Relaxed point defects in TaNbO4 (C2/m)

Each is one defect in a periodic cell, named by the atoms that it adds and removes. Nearby atoms may have rearranged, and its site needn't be the most stable one. Unless it was free, the lattice is the bulk crystal's, which may come from another functional.

One interstitial Na atom (NaNb24O96Ta24, charge +1), relaxed in r2SCAN:
145
Lattice="13.1902 0 -0.1011 2.5452 11.6151 -6.3859 -2.5452 11.6151 6.3859" pbc="T T T"
Ta 11.015 9.68 -4.747
Ta 4.45 11.604 -4.658
Ta 11.02 13.551 -4.747
O 13.037 9.675 -4.393
O 13.041 13.551 -4.366
O 11.314 7.744 -4.254
Nb 13.693 7.735 -4.288
O 9.158 9.675 -4.336
O 6.447 11.611 -4.32
O 11.323 11.615 -4.255
Nb 13.69 11.61 -4.288
O 2.567 11.686 -4.303
O 9.165 13.549 -4.335
O 11.323 15.487 -4.255
Nb 13.69 15.492 -4.288
O 4.714 9.672 -4.222
Nb 7.106 9.666 -4.241
O 4.725 13.551 -4.186
Nb 7.114 13.55 -4.239
O 11.018 5.813 -2.264
Nb 8.636 9.679 -2.252
O 11.021 9.684 -2.29
O 4.429 11.613 -2.25
O 11.031 13.551 -2.285
Nb 8.636 17.423 -2.252
O 11.02 17.418 -2.29
O 13.165 3.816 -2.188
O 9.287 3.875 -2.167
O 6.575 5.811 -2.152
Nb 8.628 5.819 -2.246
Nb 2.041 7.749 -2.199
O 4.418 7.742 -2.234
O 9.307 7.748 -2.173
O 13.175 7.753 -2.205
O 6.577 9.677 -2.161
Nb 2.041 11.619 -2.203
O 9.311 11.614 -2.176
O 13.176 11.593 -2.21
O 6.585 13.552 -2.159
Nb 8.643 13.551 -2.25
Nb 2.041 15.483 -2.203
O 4.429 15.489 -2.25
O 9.31 15.488 -2.177
O 13.176 15.511 -2.211
O 6.577 17.427 -2.161
O 9.307 19.354 -2.173
O 13.174 19.352 -2.205
O 2.696 5.808 -2.094
O 2.715 9.688 -2.146
O 2.715 13.551 -2.115
O 2.715 17.414 -2.147
Ta 11.287 3.88 -1.83
Ta 11.319 7.757 -1.789
Ta 11.319 11.616 -1.788
Ta 11.318 15.486 -1.788
Ta 11.319 19.346 -1.789
Ta 4.718 5.806 -1.741
Ta 4.723 9.672 -1.738
Ta 4.729 13.551 -1.74
Ta 4.723 17.431 -1.738
O 1.811 0.117 -0.068
O 8.454 1.936 -0.145
O 1.81 3.755 -0.067
O 8.45 5.808 -0.145
O 1.854 7.766 -0.097
O 8.45 9.681 -0.147
O 1.849 11.611 -0.099
O 8.448 13.551 -0.147
O 1.85 15.491 -0.099
O 8.45 17.421 -0.147
O 1.855 19.337 -0.098
O 8.45 21.295 -0.145
O 11.378 0.126 -0.032
O 4.738 1.935 0.043
Na 13.132 1.938 0.001
O 11.378 3.746 -0.033
O 4.738 5.808 0.043
O 11.334 7.764 -0.005
O 4.736 9.68 0.045
O 11.338 11.613 -0.002
O 4.741 13.55 0.044
O 11.337 15.489 -0.003
O 4.737 17.422 0.045
O 11.334 19.337 -0.005
O 4.737 21.294 0.044
Ta 8.469 5.807 1.639
Ta 8.464 9.672 1.635
Ta 8.46 13.551 1.637
Ta 8.465 17.429 1.636
Ta 1.905 3.882 1.729
Ta 1.869 7.758 1.687
Ta 1.868 11.616 1.686
Ta 1.869 15.485 1.687
Ta 1.869 19.343 1.686
O 6.613 5.81 2.05
O 10.491 5.812 1.992
O 10.472 9.688 2.04
O 10.473 13.551 2.014
O 10.473 17.413 2.042
O 0.022 3.799 2.083
O 3.902 3.875 2.066
Nb 4.56 5.82 2.145
O 3.88 7.748 2.072
O 8.769 7.742 2.132
O 0.014 7.753 2.102
Nb 11.147 7.751 2.097
O 6.61 9.675 2.058
O 0.012 11.597 2.111
O 3.877 11.615 2.074
O 8.758 11.613 2.147
Nb 11.147 11.619 2.102
O 6.604 13.549 2.056
Nb 4.546 13.55 2.147
O 0.012 15.503 2.111
O 3.878 15.487 2.074
O 8.758 15.488 2.147
Nb 11.147 15.482 2.102
O 6.611 17.424 2.059
O 0.014 19.347 2.103
O 3.881 19.353 2.072
O 2.169 5.814 2.164
O 2.167 9.685 2.188
Nb 4.551 9.681 2.15
O 2.16 13.551 2.182
O 2.167 17.417 2.188
Nb 4.551 17.421 2.15
Nb 6.082 9.668 4.139
O 8.472 9.674 4.122
Nb 6.076 13.55 4.136
O 8.464 13.551 4.08
Nb -0.504 7.738 4.186
O 1.873 7.745 4.152
O 4.029 9.678 4.235
Nb -0.506 11.615 4.19
O 1.867 11.616 4.154
O 6.742 11.612 4.219
O 10.62 11.672 4.197
O 4.026 13.552 4.233
Nb -0.505 15.487 4.19
O 1.868 15.486 4.155
O 0.151 9.679 4.29
O 0.154 13.551 4.261
Ta 2.172 9.682 4.645
Ta 8.742 11.607 4.557
Ta 2.171 13.551 4.645
